Relaxed structures from a DFT study of Zn on C's site in C (Fd-3m)

They can include metastable forms and reference structures, such as a clean host or a free molecule. Learned potentials proposed many of the starting structures, and made any amorphous part.

A periodic cell (C255Zn), relaxed in HSE06:
256
Lattice="-7.0907 7.0907 7.0907 7.0907 -7.0907 7.0907 7.0907 7.0907 -7.0907" pbc="T T T"
C 6.208 6.204 -6.2
C 7.091 5.319 -5.317
C 5.318 7.089 -5.316
C 6.202 4.435 -4.432
C 7.977 6.202 -4.431
C 6.2 7.969 -4.43
C 4.429 9.748 -4.428
C 7.088 3.551 -3.546
C 5.315 5.318 -3.545
C 7.088 7.085 -3.544
C 5.3 8.843 -3.543
C 3.544 10.636 -3.544
C 6.2 2.667 -2.66
C 9.752 2.67 -2.656
C 4.429 4.433 -2.659
C 7.977 4.435 -2.659
C 6.202 6.201 -2.658
C 4.421 7.966 -2.658
C 7.09 1.783 -1.772
C 10.643 1.792 -1.765
C 1.773 3.545 -1.773
C 5.318 3.548 -1.775
C 8.864 3.551 -1.771
C 3.543 5.317 -1.772
C 7.091 5.317 -1.774
C 5.312 7.085 -1.771
C 3.541 8.86 -1.773
C 9.751 0.926 -0.854
C 0.889 2.657 -0.888
C 4.434 2.655 -0.892
C 7.978 2.667 -0.882
C 2.659 4.43 -0.888
C 6.208 4.432 -0.89
C 4.429 6.201 -0.886
C 7.976 6.201 -0.884
C 2.655 7.979 -0.888
C 6.199 7.966 -0.881
C 4.425 9.746 -0.883
C 10.639 0.009 0.01
C 1.774 1.752 -0.017
C 5.32 1.769 -0.003
C 8.865 1.793 0.017
C 0.002 3.546 0.002
C 3.548 3.536 -0.009
C 7.092 3.548 0
C 1.772 5.318 0
C 5.326 5.315 -0.008
C 3.542 7.09 0.002
C 7.089 7.085 0.005
C 1.77 8.884 -0.017
C 5.314 8.86 0.003
C 9.75 -0.884 0.888
C 0.887 0.878 0.883
C 4.436 0.876 0.881
C 7.979 0.889 0.888
C 11.525 0.891 0.893
C 2.66 2.619 0.855
C -0.884 2.66 0.89
C 6.21 2.655 0.884
C 9.75 2.67 0.897
C 0.893 4.432 0.886
C 4.452 4.425 0.866
C 7.977 4.433 0.889
C 2.651 6.205 0.886
C 6.203 6.201 0.888
C 0.884 8.017 0.855
C 4.428 7.977 0.89
C 2.657 9.758 0.883
C 0.885 11.526 0.884
C 1.787 3.496 1.741
C 1.757 7.14 1.741
C 3.544 -1.773 1.774
C 7.092 -1.774 1.773
C 10.634 -1.772 1.773
C 1.773 -0.006 1.771
C 5.322 -0.006 1.771
C 8.864 0.001 1.774
C -0.001 1.763 1.772
C 3.552 1.753 1.766
C 7.094 1.77 1.773
C 10.635 1.776 1.777
C -1.771 3.546 1.776
C 5.327 3.536 1.77
C 8.864 3.551 1.778
C -0.016 5.334 1.758
C 3.56 5.302 1.758
C 7.09 5.317 1.775
C 5.316 7.09 1.776
C -0.008 8.883 1.766
C 3.545 8.873 1.772
C 1.771 10.642 1.771
C 2.797 4.247 2.521
C 0.747 6.389 2.521
C 2.658 -2.656 2.66
C 6.206 -2.658 2.66
C 9.746 -2.657 2.659
C 4.433 -0.889 2.659
C 7.979 -0.888 2.659
C 11.519 -0.887 2.66
C 2.661 0.875 2.657
C 6.214 0.875 2.659
C 9.748 0.886 2.66
C 0.885 2.637 2.659
C 4.463 2.619 2.657
C 7.978 2.659 2.66
C -0.888 4.432 2.666
C 6.206 4.43 2.658
C 4.432 6.205 2.666
C 7.977 6.203 2.662
C -0.919 8.017 2.657
C 2.659 8 2.659
C 0.883 9.761 2.657
C 3.547 -3.539 3.546
C 7.096 -3.54 3.546
C 10.63 -3.54 3.545
C 1.772 -1.773 3.546
C 5.32 -1.773 3.546
C 8.863 -1.773 3.546
C 3.547 -0.006 3.545
C 7.096 -0.005 3.545
C 10.63 -0.005 3.546
C 1.772 1.758 3.546
C 5.334 1.752 3.543
C 8.863 1.773 3.546
C 3.577 3.496 3.531
C 7.091 3.545 3.545
C -1.774 5.318 3.546
Zn 1.772 5.318 3.546
C 5.318 5.318 3.546
C -0.033 7.14 3.531
C -1.79 8.884 3.543
C 1.772 8.879 3.546
C -0.033 3.496 3.56
C 3.577 7.14 3.56
C 6.214 -4.42 4.432
C 9.748 -4.431 4.431
C 4.433 -2.656 4.433
C 7.979 -2.657 4.432
C 2.658 -0.889 4.432
C 6.206 -0.887 4.432
C 9.746 -0.888 4.432
C 0.883 0.875 4.434
C 4.435 0.878 4.431
C 7.977 0.886 4.431
C -0.919 2.619 4.434
C 2.659 2.637 4.433
C 6.206 2.657 4.429
C 9.748 2.659 4.431
C -2.661 4.43 4.433
C 4.432 4.432 4.425
C 7.977 4.434 4.429
C -0.888 6.205 4.425
C 6.206 6.207 4.433
C -2.662 7.979 4.429
C 0.885 8 4.433
C 4.463 8.017 4.434
C 0.747 4.247 4.571
C 2.797 6.389 4.571
C 7.094 -5.315 5.318
C 5.322 -3.539 5.32
C 3.544 -1.772 5.317
C 7.092 -1.772 5.318
C 1.771 -0.006 5.32
C 5.317 -0.002 5.316
C 8.862 0.001 5.318
C -0.008 1.753 5.325
C 3.545 1.763 5.319
C 7.09 1.776 5.314
C -1.783 3.536 5.321
C 5.316 3.546 5.315
C 8.862 3.551 5.313
C -3.546 5.317 5.317
C -0.016 5.302 5.333
C 3.56 5.334 5.333
C 7.09 5.319 5.317
C -1.771 7.09 5.315
C 5.327 7.1 5.321
C -3.546 8.86 5.314
C 1.757 3.496 5.35
C 1.787 7.14 5.35
C 6.21 -6.2 6.208
C 4.436 -4.421 6.21
C 2.659 -2.656 6.207
C 6.206 -2.656 6.205
C 4.427 -0.887 6.2
C 7.976 -0.884 6.203
C 2.657 0.878 6.208
C 6.201 0.891 6.198
C 0.884 2.619 6.237
C 4.428 2.66 6.201
C 7.976 2.67 6.194
C -4.433 4.433 6.202
C -0.907 4.425 6.225
C 2.651 4.432 6.205
C 6.203 4.435 6.203
C -2.659 6.201 6.203
C 0.893 6.205 6.205
C 4.452 6.211 6.225
C -4.432 7.966 6.194
C -0.884 7.977 6.201
C 5.32 -5.314 7.094
C 3.546 -3.539 7.096
C 1.772 -1.773 7.093
C 5.309 -1.77 7.083
C 3.543 -0.002 7.091
C 7.087 0.009 7.081
C 1.77 1.752 7.108
C 5.314 1.776 7.088
C -3.548 3.548 7.091
C -0.004 3.536 7.101
C 3.542 3.546 7.089
C 7.089 3.552 7.086
C -5.319 5.318 7.089
C -1.782 5.315 7.099
C 1.772 5.318 7.092
C 5.326 5.321 7.099
C -7.089 7.089 7.091
C -3.544 7.085 7.086
C 0.002 7.09 7.089
C 4.431 -2.656 7.979
C 2.658 -0.887 7.98
C 6.183 -0.88 7.957
C 0.885 0.875 7.988
C 4.425 0.891 7.974
C -0.89 2.655 7.983
C 2.655 2.657 7.979
C 6.199 2.67 7.972
C -2.664 4.432 7.982
C 0.885 4.43 7.979
C 4.429 4.435 7.977
C -4.432 6.201 7.975
C -0.885 6.201 7.977
C 3.545 -1.772 8.865
C 1.771 -0.005 8.869
C 5.308 0.009 8.86
C 0 1.77 8.867
C 3.541 1.776 8.864
C -1.773 3.548 8.866
C 1.771 3.545 8.864
C 5.312 3.552 8.862
C 4.429 -0.884 9.749
C 4.421 2.67 9.749
C 2.658 -2.657 9.753
C -0.885 0.889 9.753
C 2.657 0.886 9.751
C -2.656 2.667 9.751
C 0.886 2.659 9.751
C 1.772 -1.773 10.636
C 0 0.001 10.637
C 3.544 0.001 10.635
C -1.756 1.793 10.638
C 1.772 1.773 10.636
C 2.658 -0.888 11.52
C 0.887 0.886 11.522
C 1.773 -0.005 12.403
C 0.886 -0.887 13.293

A periodic cell (C255Zn, charge -1, net moment 1 μB), relaxed in HSE06:
256
Lattice="-7.0907 7.0907 7.0907 7.0907 -7.0907 7.0907 7.0907 7.0907 -7.0907" pbc="T T T"
C 6.21 6.211 -6.196
C 7.09 5.32 -5.316
C 5.32 7.092 -5.313
C 6.202 4.432 -4.429
C 4.431 6.204 -4.428
C 3.544 3.543 -3.542
C 7.085 3.549 -3.546
C 5.317 5.319 -3.544
C 3.546 7.09 -3.544
C 2.66 2.659 -2.656
C 6.202 2.66 -2.659
C 9.712 2.696 -2.658
C 4.431 4.432 -2.658
C 7.965 4.443 -2.658
C 2.659 6.204 -2.658
C 6.202 6.207 -2.658
C 4.434 7.975 -2.657
C 2.671 9.738 -2.658
C 3.546 1.772 -1.772
C 7.088 1.773 -1.774
C 10.591 1.813 -1.799
C 5.317 3.545 -1.773
C 1.786 3.559 -1.768
C 8.843 3.566 -1.777
C 3.549 5.322 -1.772
C 7.085 5.324 -1.773
C 1.773 7.09 -1.773
C 5.318 7.091 -1.772
C 3.551 8.857 -1.773
C 1.793 10.615 -1.777
C 2.662 0.887 -0.884
C 0.913 2.686 -0.884
C 4.432 2.658 -0.888
C 7.972 2.662 -0.89
C 2.667 4.44 -0.887
C 6.203 4.432 -0.888
C 4.433 6.206 -0.887
C 2.659 7.976 -0.888
C 6.203 7.976 -0.886
C 0.889 9.745 -0.89
C 0.04 0.026 0.045
C 3.547 0 0
C 10.616 -0.004 0.02
C 1.785 1.778 0.009
C 5.319 1.767 -0.006
C 8.861 1.772 -0.002
C 3.549 3.548 0
C 7.09 3.542 -0.005
C 0.005 3.558 0.009
C 1.775 5.322 0
C 5.318 5.318 -0.001
C 3.545 7.091 -0.001
C 7.09 7.09 0
C 1.769 8.862 -0.005
C 5.317 8.863 0
C 2.663 -0.884 0.889
C 6.203 -0.887 0.886
C 9.726 -0.886 0.91
C 0.923 0.885 0.924
C 4.433 0.885 0.886
C 7.974 0.884 0.886
C 11.529 0.892 0.894
C 6.203 2.647 0.875
C -0.888 2.696 0.924
C 2.666 2.662 0.89
C 9.752 2.657 0.884
C 0.889 4.439 0.89
C 4.433 4.429 0.882
C 7.98 4.428 0.879
C 2.656 6.206 0.882
C 6.205 6.202 0.883
C 0.874 7.976 0.875
C 4.429 7.978 0.883
C 2.655 9.753 0.879
C 0.885 11.525 0.884
C 3.546 -1.769 1.77
C 7.087 -1.773 1.775
C 10.632 -1.776 1.782
C 1.793 0.004 1.793
C 5.318 -0.001 1.773
C 8.852 -0.001 1.784
C 0.008 1.781 1.789
C 3.55 1.772 1.776
C 7.091 1.767 1.769
C 10.638 1.772 1.775
C 1.776 3.549 1.776
C 5.322 3.525 1.752
C 8.867 3.542 1.769
C -1.769 3.566 1.793
C -0.001 5.323 1.776
C 3.547 5.32 1.771
C 7.096 5.309 1.76
C -1.774 7.091 1.773
C 1.752 7.095 1.752
C 5.316 7.089 1.771
C -0.006 8.864 1.769
C 3.536 8.869 1.76
C -1.774 10.625 1.784
C 1.769 10.639 1.769
C 6.203 4.394 2.622
C 2.621 7.976 2.622
C 2.655 -2.652 2.656
C 6.202 -2.658 2.659
C 9.746 -2.662 2.665
C 0.889 -0.883 2.664
C 4.433 -0.886 2.66
C 7.971 -0.887 2.665
C -0.883 0.89 2.665
C 2.671 0.886 2.671
C 6.204 0.884 2.658
C 9.75 0.884 2.662
C 7.981 2.65 2.655
C -2.656 2.662 2.664
C 0.891 2.663 2.668
C 4.435 2.654 2.656
C -0.887 4.444 2.671
C 2.661 4.434 2.661
C -2.659 6.206 2.66
C 0.882 6.208 2.656
C 4.432 6.205 2.655
C -0.889 7.977 2.658
C 6.197 7.97 2.66
C -2.66 9.743 2.665
C 0.877 9.754 2.655
C 3.536 -3.533 3.54
C 7.086 -3.548 3.55
C 1.769 -1.768 3.546
C 5.317 -1.772 3.546
C 8.861 -1.773 3.549
C 0 0.002 3.548
C 7.088 -0.002 3.548
C -1.771 1.773 3.548
C 5.32 1.77 3.545
C 8.867 1.767 3.545
C -3.541 3.542 3.546
C 3.547 3.543 3.546
C 7.099 3.53 3.537
C 1.77 5.32 3.546
C 5.344 5.274 3.505
C -3.545 7.09 3.546
C -0.003 7.092 3.545
C 3.501 7.117 3.505
C 7.116 7.061 3.52
C -1.775 8.861 3.548
C 1.757 8.872 3.537
C 5.288 8.889 3.52
C 3.551 0.001 3.551
C 1.777 1.773 3.551
C 0 3.549 3.551
C -1.772 5.324 3.551
C 6.342 6.029 4.294
C 4.256 8.115 4.294
C 6.197 -4.433 4.439
C 4.429 -2.656 4.431
C 7.977 -2.658 4.434
C 2.659 -0.885 4.433
C 6.203 -0.887 4.433
C 0.887 0.887 4.434
C 4.434 0.885 4.434
C 7.977 0.884 4.431
C -0.886 2.66 4.434
C 2.659 2.656 4.434
C 6.207 2.653 4.428
C -2.658 4.432 4.433
C 0.884 4.432 4.434
C 4.439 4.424 4.426
C 8.014 4.394 4.433
C -4.429 6.202 4.431
C -0.888 6.207 4.434
C 2.651 6.211 4.426
C -2.66 7.976 4.433
C 0.88 7.98 4.428
C 7.116 -5.293 5.348
C 5.316 -3.544 5.32
C 3.545 -1.771 5.318
C 7.09 -1.772 5.319
C 1.773 0 5.319
C 5.318 0 5.318
C -0.003 1.77 5.32
C 3.546 1.771 5.319
C 7.091 1.77 5.316
C -1.772 3.545 5.319
C 1.761 3.534 5.319
C 5.32 3.541 5.316
C -3.544 5.318 5.318
C -0.002 5.319 5.319
C 3.525 5.298 5.322
C 7.131 5.274 5.292
C -5.317 7.089 5.32
C -1.773 7.091 5.318
C 1.768 7.092 5.316
Zn 5.351 7.124 5.285
C 4.432 -4.428 6.204
C 2.656 -2.655 6.202
C 6.205 -2.656 6.207
C 0.885 -0.885 6.204
C 4.433 -0.886 6.203
C 7.976 -0.886 6.203
C 2.659 0.885 6.205
C 6.202 0.885 6.202
C -2.658 2.658 6.204
C 0.88 2.653 6.205
C 4.431 2.655 6.205
C -4.428 4.429 6.202
C -0.887 4.432 6.205
C 2.635 4.408 6.205
C 6.21 4.424 6.197
C -6.2 6.205 6.204
C -2.659 6.206 6.203
C 0.883 6.204 6.205
C -0.888 7.975 6.202
C 2.651 7.982 6.197
C 4.286 6.059 6.35
C 6.342 -6.067 6.379
C 5.344 -5.278 7.135
C 3.547 -3.544 7.089
C 1.775 -1.772 7.087
C 5.318 -1.771 7.091
C 3.549 -0.001 7.087
C 7.085 0.001 7.085
C 1.77 1.77 7.091
C 5.317 1.771 7.09
C -3.545 3.548 7.087
C -0.003 3.543 7.092
C 3.541 3.536 7.095
C 7.09 3.543 7.089
C -5.317 5.32 7.089
C -1.774 5.322 7.087
C 1.763 5.314 7.095
C 5.314 5.298 7.111
C -0.002 7.09 7.09
C 4.433 -2.655 7.98
C 2.667 -0.886 7.969
C 6.203 -0.885 7.977
C 0.886 0.884 7.976
C 4.431 0.885 7.977
C -0.889 2.659 7.976
C 2.655 2.654 7.98
C 6.202 2.656 7.977
C -2.659 4.44 7.969
C 0.881 4.428 7.98
C 4.431 4.408 8.001
C 1.786 -0.005 8.849
C -1.777 3.559 8.849
C 3.549 -1.772 8.861
C -0.005 1.768 8.866
C 3.544 1.77 8.866
C 1.769 3.542 8.867
C 2.666 -2.663 9.747
C 0.913 -0.889 9.723
C 2.66 0.884 9.749
C -2.662 2.686 9.723
C 0.882 2.654 9.754
C 1.785 -1.782 10.631
C 1.77 1.768 10.641
C 0.885 0.88 11.529

A periodic cell (C255Zn, charge -2), relaxed in HSE06:
256
Lattice="-7.0907 7.0907 7.0907 7.0907 -7.0907 7.0907 7.0907 7.0907 -7.0907" pbc="T T T"
C 6.201 6.203 -6.201
C 7.086 5.322 -5.318
C 5.316 7.091 -5.317
C 6.203 4.431 -4.431
C 4.432 6.205 -4.43
C 3.546 3.545 -3.544
C 7.089 3.545 -3.546
C 5.317 5.318 -3.545
C 3.55 7.096 -3.544
C 2.661 2.661 -2.657
C 4.432 4.431 -2.659
C 7.974 4.433 -2.661
C 2.669 6.215 -2.66
C 6.203 6.205 -2.66
C 4.433 7.979 -2.659
C 2.659 9.749 -2.66
C 3.546 1.774 -1.773
C 7.089 1.771 -1.773
C 5.319 3.54 -1.778
C 8.864 3.542 -1.776
C 1.784 3.552 -1.766
C 3.549 5.322 -1.772
C 7.09 5.314 -1.777
C 1.776 7.095 -1.772
C 5.319 7.091 -1.773
C 3.545 8.865 -1.773
C 10.604 1.744 -1.741
C 2.661 0.889 -0.885
C 6.203 0.887 -0.886
C 9.717 0.889 -0.854
C 0.918 2.656 -0.854
C 4.432 2.658 -0.886
C 7.974 2.657 -0.884
C 2.666 4.435 -0.883
C 6.203 4.421 -0.896
C 0.889 6.211 -0.883
C 4.434 6.203 -0.889
C 2.657 7.98 -0.889
C 3.545 0.005 -0.003
C 7.086 0 0.004
C 10.629 -0.007 0.012
C 1.79 1.778 0.018
C 5.317 1.773 0
C 8.845 1.768 0.018
C 3.549 3.546 0.004
C 7.09 3.541 -0.003
C 0.006 3.552 0.012
C 1.776 5.322 0.004
C 5.322 5.3 -0.018
C 0 7.095 0.004
C 3.548 7.094 0.001
C 1.754 8.868 -0.018
C 2.655 -0.879 0.883
C 6.201 -0.884 0.885
C 9.746 -0.89 0.894
C 0.887 0.889 0.889
C 4.432 0.888 0.887
C 7.966 0.887 0.897
C 11.52 0.885 0.889
C -0.885 2.661 0.889
C 2.669 2.658 0.897
C 6.203 2.658 0.887
C 9.748 2.657 0.889
C 0.889 4.435 0.894
C 4.434 4.429 0.885
C 7.98 4.425 0.883
C -0.888 6.215 0.897
C 2.662 6.208 0.89
C 6.201 6.172 0.854
C 0.883 7.98 0.885
C 4.434 7.98 0.885
C -0.888 9.749 0.887
C 2.626 9.747 0.855
C 0.879 11.526 0.883
C 5.346 7.059 1.741
C 3.513 8.892 1.741
C 3.538 -1.761 1.766
C 7.087 -1.774 1.777
C 10.635 -1.776 1.778
C 1.769 0.005 1.773
C 5.316 0.001 1.773
C 8.859 0 1.778
C -0.001 1.774 1.774
C 3.55 1.774 1.778
C 7.085 1.771 1.778
C 10.636 1.771 1.774
C -1.772 3.545 1.774
C 1.776 3.546 1.778
C 5.319 3.544 1.773
C 8.866 3.541 1.773
C 0 5.322 1.778
C 3.548 5.319 1.776
C 7.097 5.306 1.766
C -1.772 7.096 1.778
C 1.773 7.094 1.776
C -0.002 8.865 1.773
C -1.775 10.631 1.778
C 1.76 10.643 1.766
C 6.201 -2.658 2.662
C 9.752 -2.657 2.662
C 2.626 -2.627 2.662
C 0.875 -0.876 2.66
C 4.43 -0.884 2.658
C 7.978 -0.884 2.662
C -0.889 0.889 2.66
C 2.659 0.888 2.66
C 6.202 0.887 2.662
C 9.75 0.887 2.66
C -2.657 2.657 2.66
C 0.885 2.658 2.66
C 4.433 2.658 2.661
C 7.976 2.658 2.66
C -0.888 4.431 2.66
C 2.657 4.429 2.662
C 6.205 4.429 2.658
C -2.658 6.205 2.66
C 0.883 6.203 2.662
C 4.434 6.203 2.662
C -0.888 7.979 2.662
C 2.657 7.98 2.662
C -2.659 9.748 2.661
C 0.883 9.751 2.658
C 3.513 -3.514 3.517
C 1.754 -1.755 3.541
C 5.317 -1.772 3.546
C -0.006 0.005 3.544
C 3.545 0.001 3.544
C 7.09 0.001 3.547
C -1.773 1.773 3.546
C 1.772 1.773 3.546
C 5.317 1.773 3.546
C 8.863 1.773 3.546
C -3.541 3.54 3.544
C -0.006 3.54 3.547
C 3.545 3.544 3.547
C 7.09 3.544 3.544
C -1.773 5.318 3.546
C 5.318 5.317 3.546
C -3.545 7.091 3.544
C -0.002 7.091 3.547
C -1.773 8.863 3.546
C 1.771 8.863 3.546
C 7.122 -3.514 3.574
C 8.881 -1.755 3.551
C 1.754 5.3 3.551
C 3.513 7.059 3.574
C 4.434 -2.658 4.429
C 8.009 -2.627 4.429
C 2.657 -0.884 4.429
C 6.205 -0.884 4.434
C 0.885 0.887 4.431
C 4.433 0.887 4.43
C 7.976 0.887 4.431
C -0.889 2.657 4.431
C 2.659 2.658 4.431
C 6.202 2.658 4.43
C -2.659 4.431 4.431
C 0.875 4.421 4.431
C 4.43 4.429 4.434
C 7.978 4.429 4.429
C -4.43 6.203 4.43
C -0.888 6.205 4.431
C 2.626 6.172 4.429
C 6.201 6.203 4.429
C -2.659 7.979 4.43
C 0.883 7.976 4.434
C -0.888 9.748 4.43
C 2.657 9.747 4.429
C 6.351 -4.285 4.579
C 4.284 7.83 4.579
C 7.122 -5.29 5.35
C 3.548 -1.774 5.315
C 7.097 -1.76 5.325
C 1.776 0 5.314
C 5.319 0.001 5.318
C -0.001 1.771 5.317
C 3.55 1.771 5.313
C 7.085 1.774 5.313
C -1.774 3.545 5.317
C 1.769 3.541 5.319
C 5.316 3.544 5.318
C 8.859 3.546 5.314
C -3.546 5.322 5.314
C -0.005 5.314 5.319
C 3.538 5.306 5.325
C 7.087 5.319 5.315
C -1.775 7.096 5.313
C 1.76 7.084 5.325
C 5.289 7.059 5.35
C 5.346 -3.514 5.35
C 6.201 -6.201 6.206
C 4.434 -4.435 6.206
C 2.662 -2.662 6.201
C 6.201 -2.627 6.237
C 0.889 -0.89 6.198
C 4.434 -0.884 6.206
C -0.885 0.885 6.202
C 2.669 0.887 6.194
C 6.203 0.888 6.204
C -2.661 2.661 6.202
C 0.887 2.657 6.202
C 4.432 2.658 6.204
C 7.966 2.658 6.194
C -4.436 4.435 6.198
C -0.889 4.433 6.202
C 2.655 4.425 6.208
C 6.201 4.429 6.206
C -2.659 6.215 6.194
C 0.879 6.201 6.208
C 4.434 6.172 6.237
C 7.087 -7.087 7.09
C 5.317 -5.318 7.092
C 3.548 -3.549 7.09
C 1.776 -1.777 7.087
C 5.322 -1.755 7.109
C 0.006 -0.007 7.079
C 3.549 0 7.087
C -1.773 1.773 7.09
C 1.79 1.768 7.073
C 5.317 1.773 7.091
C -0.004 3.542 7.092
C 3.545 3.541 7.095
C 7.086 3.546 7.087
C -3.553 3.552 7.079
C -5.323 5.322 7.087
C -1.778 5.336 7.073
C 1.768 5.314 7.095
C 5.313 5.3 7.109
C 0.918 0.889 7.945
C -2.657 4.464 7.945
C 4.434 -2.657 7.98
C 2.666 -0.89 7.974
C 4.432 0.887 7.978
C -0.89 2.656 7.976
C 2.661 2.657 7.976
C 0.882 4.428 7.981
C 4.432 4.421 7.988
C 0.031 1.744 8.832
C -1.802 3.577 8.832
C 3.549 -1.776 8.864
C 1.784 -0.007 8.857
C 3.546 1.771 8.864
C 1.771 3.542 8.867
C -0.74 0.74 9.603
C -2.806 2.806 9.603
C 2.661 0.885 9.749
C 2.669 -2.669 9.751
C 0.918 -0.918 9.753
C 0.887 2.656 9.753
C 1.79 -1.791 10.632
C 0.031 -0.032 10.608
Zn -1.773 1.773 10.636
C 1.773 1.773 10.636
C 0.887 0.889 11.52
C 1.771 0.004 12.406
C 0.882 -0.883 13.292
